Relaxed structures from a DFT study of Pt on Ge's site at the perfect screw dislocation in Ge (Fd-3m)

They can include metastable forms and reference structures, such as a clean host or a free molecule. Learned potentials proposed many of the starting structures, and made any amorphous part.

The defect in the dipole's cell (Ge575Pt, charge -1, net moment 1 μB), relaxed in r2SCAN:
576
Lattice="21.2816 -19.7002 2.0054 20.7081 19.7002 -2.014 0 0 16.0607" pbc="T T T"
Ge 30.174 10.247 -0.995
Ge 27.84 9.475 -0.763
Ge 13.867 6.909 -0.664
Ge 13.869 9.369 -0.73
Ge 25.524 6.193 -0.557
Ge 16.188 10.208 -0.584
Ge 23.176 10.284 -0.561
Ge 25.487 13.588 -0.599
Ge 18.555 6.138 -0.489
Ge 20.87 6.982 -0.477
Ge 20.858 9.442 -0.519
Ge 16.182 12.669 -0.545
Ge 23.166 12.746 -0.508
Ge 18.498 13.508 -0.467
Ge 18.589 3.68 -0.345
Ge 18.469 15.967 -0.321
Ge 20.776 16.822 -0.303
Ge 14.191 -0.475 0.046
Ge 16.449 0.379 -0.037
Ge 40.793 0.397 0.023
Ge 20.714 19.278 -0.042
Ge 5.837 0.472 0.089
Ge 30.07 0.519 0.303
Ge 14.118 -2.939 0.371
Ge 5.715 2.921 0.374
Ge 36.065 3.613 0.415
Ge 28.014 -2.821 0.49
Ge 33.752 2.74 0.545
Ge 8.048 3.674 0.627
Ge 11.828 -6.298 0.749
Ge 11.838 -3.877 0.668
Ge 8.047 6.154 0.726
Ge 30.446 -6.994 0.85
Ge 31.354 6.959 0.891
Ge 10.359 9.428 0.995
Ge 31.36 9.423 0.96
Ge 9.474 -6.99 1.09
Ge 10.361 6.96 1.083
Ge 32.775 -6.238 1.175
Ge 29.004 6.258 1.226
Ge 12.694 10.206 1.233
Ge 28.998 3.832 1.309
Ge 26.679 10.287 1.294
Ge 32.612 -3.804 1.398
Ge 7.062 -2.776 1.444
Ge 12.754 2.8 1.4
Ge 15.051 6.11 1.393
Ge 17.361 9.404 1.442
Ge 24.351 9.47 1.428
Ge 26.675 12.756 1.355
Ge 15.007 13.49 1.449
Ge 15.072 3.647 1.546
Ge 22.044 6.166 1.539
Ge 17.372 6.944 1.491
Ge 24.36 7.01 1.462
Ge 19.679 10.244 1.487
Ge 19.666 12.703 1.535
Ge 21.981 13.546 1.525
Ge 4.748 -3.643 1.571
Ge 26.711 2.912 1.588
Ge 34.972 -2.971 1.651
Ge 10.754 -0.568 1.673
Ge 19.765 2.856 1.699
Ge 22.071 3.706 1.677
Ge 21.945 16.004 1.673
Ge 34.925 -0.521 1.946
Ge 26.644 0.452 1.91
Ge 17.543 -0.454 2.032
Ge 24.385 -0.402 1.985
Ge 37.258 0.35 2.02
Ge 2.289 0.44 1.995
Ge 12.971 0.371 1.961
Ge 19.845 0.401 1.978
Ge 6.973 -0.341 2.119
Ge 20.033 -16.846 2.287
Ge 22.34 -15.988 2.303
Ge 22.244 -3.699 2.29
Ge 17.598 -2.912 2.272
Ge 24.553 -2.849 2.327
Ge 22.321 -13.528 2.434
Ge 19.958 -7.003 2.432
Ge 22.272 -6.157 2.437
Ge 15.29 -3.757 2.38
Ge 37.24 2.805 2.374
Ge 4.547 3.747 2.387
Ge 17.655 -12.771 2.481
Ge 24.636 -12.683 2.506
Ge 17.649 -10.308 2.529
Ge 24.639 -10.22 2.535
Ge 19.967 -9.463 2.48
Ge 15.302 -6.215 2.522
Ge 29.405 -3.564 2.504
Ge 15.335 -13.617 2.578
Ge 26.966 -6.906 2.59
Ge 10.625 -2.894 2.614
Ge 12.986 -9.503 2.741
Ge 26.956 -9.367 2.668
Ge 12.989 -7.051 2.743
Ge 32.548 3.626 2.683
Ge 29.288 -6.05 2.761
Ge 9.201 3.009 2.76
Ge 32.549 6.097 2.819
Ge 30.157 0.529 2.961
Ge 9.103 0.598 3.047
Ge 30.177 10.26 3.025
Ge 33.971 -7.038 3.22
Ge 8.3 -6.132 3.169
Ge 30.208 2.959 3.228
Ge 11.55 6.12 3.161
Ge 8.315 -3.657 3.287
Ge 11.553 3.648 3.309
Ge 27.851 7.009 3.295
Ge 13.863 9.406 3.289
Ge 27.847 9.471 3.279
Pt 31.59 -2.902 3.372
Ge 13.873 6.939 3.358
Ge 16.189 10.22 3.432
Ge 25.483 13.576 3.402
Ge 18.548 6.13 3.522
Ge 25.527 6.195 3.466
Ge 20.865 6.975 3.534
Ge 20.854 9.435 3.492
Ge 23.173 10.277 3.451
Ge 16.178 12.679 3.468
Ge 23.164 12.737 3.503
Ge 36.261 -3.749 3.612
Ge 3.541 -2.838 3.639
Ge 16.265 2.818 3.613
Ge 25.549 3.738 3.592
Ge 18.494 13.517 3.552
Ge 38.575 -2.912 3.704
Ge 23.243 2.889 3.706
Ge 18.578 3.67 3.665
Ge 18.462 15.978 3.696
Ge 20.77 16.826 3.717
Ge 27.991 -0.35 3.849
Ge 38.526 -0.453 3.959
Ge 3.378 -0.392 3.992
Ge 21.014 -0.423 4.015
Ge 16.31 0.371 3.984
Ge 23.299 0.434 3.984
Ge 40.83 0.401 4.003
Ge 20.692 19.281 4
Ge 13.99 -0.49 4.096
Ge 33.881 0.324 4.081
Ge 5.637 0.461 4.07
Ge 23.524 -16.805 4.28
Ge 18.848 -16.039 4.329
Ge 18.771 -3.733 4.296
Ge 21.079 -2.879 4.267
Ge 18.793 -6.191 4.433
Ge 25.803 -3.638 4.381
Ge 14.114 -2.94 4.385
Ge 28.161 -2.792 4.443
Ge 5.715 2.926 4.39
Ge 36.051 3.627 4.447
Ge 18.829 -13.576 4.467
Ge 25.815 -13.493 4.516
Ge 21.147 -12.725 4.452
Ge 21.144 -10.262 4.49
Ge 23.464 -9.416 4.527
Ge 16.478 -7.032 4.516
Ge 23.462 -6.953 4.468
Ge 31.702 -0.724 4.466
Ge 14.166 -12.794 4.634
Ge 16.481 -9.492 4.553
Ge 25.783 -6.103 4.555
Ge 11.78 -3.69 4.644
Ge 33.73 2.77 4.604
Ge 28.136 -12.667 4.686
Ge 14.166 -10.337 4.697
Ge 28.143 -10.204 4.692
Ge 7.994 3.868 4.679
Ge 30.478 -6.916 4.835
Ge 11.782 -6.17 4.751
Ge 8.005 6.291 4.753
Ge 30.469 -9.392 4.937
Ge 31.361 6.942 4.894
Ge 31.358 9.41 4.969
Ge 10.365 9.458 4.999
Ge 9.468 -6.973 5.115
Ge 10.358 6.99 5.083
Ge 32.816 -6.151 5.167
Ge 32.905 -3.686 5.249
Ge 29.048 6.135 5.251
Ge 12.687 10.259 5.252
Ge 26.661 10.31 5.305
Ge 7.073 -2.816 5.424
Ge 12.764 2.761 5.446
Ge 29.057 3.653 5.356
Ge 15.051 6.093 5.403
Ge 24.345 9.469 5.444
Ge 26.658 12.767 5.373
Ge 17.371 6.938 5.505
Ge 24.352 7.009 5.477
Ge 17.362 9.401 5.454
Ge 19.682 10.242 5.5
Ge 19.672 12.704 5.546
Ge 15.015 13.498 5.473
Ge 21.989 13.549 5.537
Ge 4.754 -3.662 5.571
Ge 26.721 2.911 5.603
Ge 15.081 3.624 5.564
Ge 22.036 6.169 5.552
Ge 35.185 -2.913 5.671
Ge 9.071 0.554 5.688
Ge 19.757 2.857 5.708
Ge 22.064 3.71 5.685
Ge 21.957 16.01 5.684
Ge 26.856 0.461 5.882
Ge 17.539 -0.459 5.994
Ge 35.197 -0.454 5.966
Ge 6.856 -0.387 5.983
Ge 24.533 -0.392 5.994
Ge 19.823 0.401 5.962
Ge 37.449 0.393 6.033
Ge 12.853 0.325 6.125
Ge 2.286 0.436 6.063
Ge 20.046 -16.844 6.293
Ge 22.352 -15.993 6.311
Ge 22.273 -3.688 6.301
Ge 17.591 -2.913 6.275
Ge 24.596 -2.841 6.336
Ge 22.332 -13.532 6.446
Ge 15.285 -3.763 6.397
Ge 37.285 2.832 6.378
Ge 4.542 3.743 6.4
Ge 17.655 -12.762 6.5
Ge 24.647 -12.685 6.52
Ge 17.652 -10.3 6.545
Ge 24.643 -10.226 6.549
Ge 19.971 -9.455 6.498
Ge 19.966 -6.995 6.45
Ge 15.302 -6.221 6.527
Ge 22.284 -6.148 6.452
Ge 15.335 -13.608 6.605
Ge 26.968 -6.935 6.604
Ge 29.323 -3.63 6.625
Ge 9.202 2.88 6.624
Ge 12.98 -9.501 6.724
Ge 26.968 -9.402 6.678
Ge 12.98 -7.04 6.706
Ge 32.508 3.629 6.734
Ge 29.292 -6.103 6.788
Ge 10.625 -3.022 6.777
Ge 32.527 6.104 6.844
Ge 30.174 10.247 7.033
Ge 10.724 -0.611 7.06
Ge 31.742 -0.574 7.058
Ge 8.278 -6.129 7.193
Ge 31.675 -2.997 7.235
Ge 11.528 6.12 7.162
Ge 33.96 -6.967 7.251
Ge 8.274 -3.659 7.335
Ge 11.512 3.644 7.288
Ge 27.839 7.022 7.256
Ge 13.865 9.384 7.281
Ge 27.84 9.474 7.262
Ge 30.198 2.867 7.402
Ge 13.865 6.92 7.354
Ge 16.188 10.21 7.445
Ge 25.486 13.588 7.43
Ge 18.555 6.138 7.539
Ge 25.526 6.189 7.471
Ge 20.857 9.442 7.51
Ge 23.176 10.285 7.468
Ge 16.184 12.67 7.483
Ge 23.165 12.747 7.523
Ge 3.563 -2.842 7.645
Ge 16.284 2.823 7.636
Ge 25.544 3.731 7.606
Ge 20.87 6.982 7.552
Ge 18.501 13.51 7.565
Ge 36.318 -3.75 7.658
Ge 23.235 2.888 7.709
Ge 18.589 3.68 7.683
Ge 18.491 15.968 7.723
Ge 20.791 16.823 7.737
Ge 38.609 -2.903 7.752
Ge 33.877 0.33 7.942
Ge 23.29 0.43 7.944
Ge 38.536 -0.45 8.026
Ge 3.518 -0.393 8.014
Ge 20.987 -0.423 8
Ge 27.867 -0.386 8.028
Ge 16.449 0.377 7.99
Ge 40.816 0.408 8.048
Ge 20.719 19.279 7.99
Ge 14.19 -0.476 8.075
Ge 5.837 0.472 8.118
Ge 23.516 -16.805 8.306
Ge 18.878 -16.013 8.338
Ge 18.766 -3.727 8.302
Ge 21.076 -2.878 8.269
Ge 18.785 -6.187 8.446
Ge 25.771 -3.658 8.413
Ge 14.115 -2.94 8.398
Ge 30.074 0.557 8.392
Ge 5.715 2.921 8.403
Ge 36.078 3.631 8.447
Ge 18.847 -13.559 8.478
Ge 25.814 -13.498 8.54
Ge 21.16 -12.716 8.461
Ge 21.151 -10.258 8.502
Ge 23.468 -9.415 8.54
Ge 16.469 -7.032 8.531
Ge 23.462 -6.957 8.485
Ge 28.096 -2.818 8.539
Ge 16.475 -9.492 8.569
Ge 25.782 -6.12 8.57
Ge 33.767 2.763 8.583
Ge 14.149 -12.78 8.653
Ge 14.148 -10.311 8.71
Ge 28.132 -10.203 8.741
Ge 11.836 -3.878 8.696
Ge 8.048 3.673 8.655
Ge 28.127 -12.657 8.753
Ge 11.827 -6.298 8.778
Ge 8.047 6.153 8.754
Ge 30.469 -6.953 8.873
Ge 31.352 6.967 8.92
Ge 30.468 -9.422 8.962
Ge 10.36 9.425 9.023
Ge 31.36 9.428 8.989
Ge 9.473 -6.991 9.118
Ge 10.361 6.957 9.109
Ge 32.786 -6.153 9.244
Ge 28.988 3.86 9.341
Ge 28.997 6.278 9.257
Ge 12.698 10.192 9.253
Ge 26.679 10.286 9.322
Ge 32.787 -3.678 9.373
Ge 12.752 2.8 9.426
Ge 15.05 6.108 9.412
Ge 26.675 12.755 9.384
Ge 7.059 -2.777 9.475
Ge 17.371 6.942 9.519
Ge 24.36 7.009 9.489
Ge 17.36 9.402 9.471
Ge 24.351 9.469 9.457
Ge 19.678 10.243 9.518
Ge 15.012 13.482 9.482
Ge 4.744 -3.644 9.602
Ge 26.71 2.917 9.621
Ge 15.071 3.645 9.569
Ge 22.044 6.165 9.567
Ge 19.665 12.702 9.567
Ge 21.98 13.545 9.557
Ge 35.117 -2.934 9.654
Ge 10.753 -0.569 9.703
Ge 19.763 2.856 9.726
Ge 22.071 3.705 9.703
Ge 21.946 16.002 9.715
Ge 26.635 0.452 9.937
Ge 35.006 -0.485 9.959
Ge 24.377 -0.398 10.016
Ge 2.292 0.438 10.027
Ge 12.97 0.371 9.988
Ge 19.844 0.401 10.002
Ge 37.317 0.375 10.047
Ge 17.542 -0.454 10.059
Ge 6.97 -0.343 10.15
Ge 20.044 -16.837 10.314
Ge 22.349 -15.983 10.332
Ge 22.242 -3.699 10.315
Ge 17.596 -2.912 10.296
Ge 24.549 -2.845 10.349
Ge 15.289 -3.757 10.406
Ge 37.261 2.825 10.402
Ge 4.545 3.74 10.418
Ge 22.325 -13.524 10.463
Ge 17.661 -12.763 10.511
Ge 24.639 -12.682 10.536
Ge 19.97 -9.46 10.51
Ge 19.959 -7 10.461
Ge 22.274 -6.156 10.465
Ge 15.341 -13.604 10.609
Ge 17.652 -10.302 10.559
Ge 24.639 -10.221 10.566
Ge 26.96 -6.916 10.63
Ge 15.302 -6.214 10.55
Ge 10.625 -2.895 10.643
Ge 26.955 -9.375 10.702
Ge 29.314 -3.645 10.689
Ge 32.549 3.64 10.714
Ge 12.986 -9.5 10.77
Ge 12.99 -7.049 10.772
Ge 29.298 -6.119 10.819
Ge 9.199 3.005 10.789
Ge 32.546 6.108 10.848
Ge 30.084 0.601 11.007
Ge 9.101 0.595 11.077
Ge 30.177 10.263 11.055
Ge 33.983 -7.056 11.246
Ge 8.3 -6.132 11.198
Ge 11.548 6.113 11.189
Ge 8.315 -3.657 11.317
Ge 30.195 3.011 11.268
Ge 11.552 3.642 11.337
Ge 27.846 7.019 11.328
Ge 13.868 9.382 11.311
Ge 27.845 9.479 11.311
Ge 31.62 -2.888 11.392
Ge 13.876 6.921 11.381
Ge 25.484 13.574 11.433
Ge 25.524 6.199 11.496
Ge 20.854 9.434 11.522
Ge 16.187 10.212 11.463
Ge 23.173 10.275 11.481
Ge 16.177 12.672 11.503
Ge 23.164 12.736 11.534
Ge 16.263 2.82 11.64
Ge 25.542 3.742 11.621
Ge 18.547 6.129 11.551
Ge 20.864 6.974 11.563
Ge 18.491 13.514 11.585
Ge 36.281 -3.761 11.653
Ge 38.587 -2.914 11.748
Ge 3.542 -2.84 11.677
Ge 23.237 2.892 11.735
Ge 18.577 3.669 11.694
Ge 18.446 15.973 11.746
Ge 20.758 16.823 11.76
Ge 27.952 -0.341 11.901
Ge 38.54 -0.456 11.996
Ge 3.375 -0.395 12.026
Ge 21.003 -0.422 12.043
Ge 16.31 0.372 12.012
Ge 23.286 0.438 12.012
Ge 40.838 0.4 12.039
Ge 20.686 19.277 12.04
Ge 13.99 -0.49 12.124
Ge 33.961 0.364 12.081
Ge 5.634 0.456 12.103
Ge 23.523 -16.808 12.311
Ge 18.761 -3.733 12.32
Ge 21.064 -2.878 12.287
Ge 18.865 -16.027 12.359
Ge 25.738 -3.642 12.425
Ge 14.115 -2.939 12.413
Ge 31.742 -0.575 12.364
Ge 5.711 2.92 12.422
Ge 18.837 -13.567 12.497
Ge 25.809 -13.503 12.547
Ge 21.152 -12.721 12.482
Ge 21.144 -10.26 12.52
Ge 16.476 -7.031 12.545
Ge 23.454 -6.955 12.5
Ge 18.79 -6.191 12.462
Ge 28.053 -2.782 12.533
Ge 36.067 3.64 12.474
Ge 16.481 -9.491 12.583
Ge 23.462 -9.417 12.558
Ge 25.772 -6.109 12.591
Ge 33.749 2.795 12.625
Ge 14.167 -12.789 12.665
Ge 28.129 -12.686 12.717
Ge 14.166 -10.333 12.728
Ge 28.129 -10.229 12.727
Ge 11.781 -3.689 12.673
Ge 7.99 3.857 12.711
Ge 11.783 -6.169 12.78
Ge 7.999 6.276 12.786
Ge 30.461 -6.984 12.9
Ge 31.358 6.948 12.926
Ge 30.458 -9.445 12.978
Ge 10.36 9.424 13.041
Ge 31.357 9.414 13
Ge 9.468 -6.97 13.145
Ge 10.354 6.965 13.119
Ge 32.819 -6.304 13.234
Ge 32.815 -3.886 13.334
Ge 29.041 6.15 13.287
Ge 12.696 10.186 13.29
Ge 26.661 10.311 13.339
Ge 29.045 3.673 13.397
Ge 15.05 6.091 13.436
Ge 26.658 12.768 13.405
Ge 7.075 -2.818 13.456
Ge 12.764 2.76 13.477
Ge 17.371 6.935 13.536
Ge 24.35 7.01 13.508
Ge 17.362 9.397 13.486
Ge 24.344 9.47 13.475
Ge 19.682 10.24 13.531
Ge 15.001 13.48 13.506
Ge 4.758 -3.664 13.604
Ge 26.71 2.922 13.635
Ge 15.081 3.623 13.595
Ge 22.035 6.17 13.582
Ge 19.672 12.701 13.578
Ge 21.989 13.548 13.568
Ge 35.093 -2.951 13.659
Ge 9.072 0.551 13.72
Ge 19.754 2.858 13.739
Ge 22.061 3.711 13.717
Ge 21.958 16.008 13.717
Ge 26.821 0.475 13.925
Ge 17.536 -0.457 14.025
Ge 35.173 -0.487 13.995
Ge 6.856 -0.389 14.014
Ge 24.504 -0.388 14.026
Ge 19.819 0.402 13.994
Ge 2.281 0.432 14.099
Ge 37.432 0.367 14.063
Ge 12.854 0.325 14.155
Ge 20.047 -16.846 14.325
Ge 22.352 -15.996 14.343
Ge 22.232 -3.691 14.329
Ge 17.589 -2.912 14.306
Ge 15.285 -3.762 14.428
Ge 24.536 -2.838 14.367
Ge 37.274 2.813 14.408
Ge 4.537 3.735 14.432
Ge 22.328 -13.537 14.477
Ge 17.659 -12.759 14.53
Ge 19.969 -9.456 14.529
Ge 19.959 -6.997 14.48
Ge 22.273 -6.15 14.482
Ge 15.34 -13.599 14.636
Ge 24.642 -12.694 14.552
Ge 17.652 -10.298 14.576
Ge 24.633 -10.235 14.58
Ge 26.948 -6.953 14.637
Ge 15.302 -6.22 14.558
Ge 26.957 -9.419 14.71
Ge 12.98 -7.039 14.737
Ge 29.25 -3.657 14.661
Ge 9.202 2.876 14.658
Ge 12.98 -9.499 14.755
Ge 29.269 -6.132 14.83
Ge 10.628 -3.023 14.808
Ge 32.507 3.626 14.759
Ge 32.525 6.102 14.872
Ge 31.719 -0.66 15.004
Ge 10.726 -0.613 15.091
Ge 8.279 -6.129 15.225
Ge 11.529 6.113 15.2
Ge 33.978 -7.068 15.29
Ge 31.604 -3.079 15.269
Ge 11.513 3.639 15.323
Ge 27.839 7.023 15.296
Ge 8.278 -3.659 15.367
Ge 30.199 2.85 15.419
Ge 25.539 3.736 15.642
Ge 36.211 -3.765 15.691
Ge 3.564 -2.842 15.676
Ge 16.283 2.826 15.671
Ge 23.231 2.89 15.742
Ge 38.535 -2.918 15.786
Ge 3.519 -0.394 16.046
Ge 20.981 -0.422 16.034
Ge 27.842 -0.391 16.044
Ge 33.835 0.296 15.952
Ge 23.281 0.433 15.984
Ge 38.504 -0.465 16.068
Ge 23.511 -16.81 16.339
Ge 18.758 -3.727 16.337
Ge 21.065 -2.877 16.308
Ge 18.869 -16.027 16.369
Ge 25.715 -3.667 16.421
Ge 18.84 -13.569 16.509
Ge 21.154 -12.724 16.493
Ge 21.144 -10.266 16.534
Ge 23.448 -6.965 16.513
Ge 18.782 -6.188 16.478
Ge 25.806 -13.507 16.572
Ge 16.474 -9.493 16.6
Ge 23.46 -9.422 16.571
Ge 16.467 -7.033 16.563
Ge 25.764 -6.125 16.598
Ge 14.148 -12.782 16.684
Ge 14.147 -10.312 16.741
Ge 28.118 -12.672 16.785
Ge 28.119 -10.222 16.772
Ge 30.451 -9.452 16.994
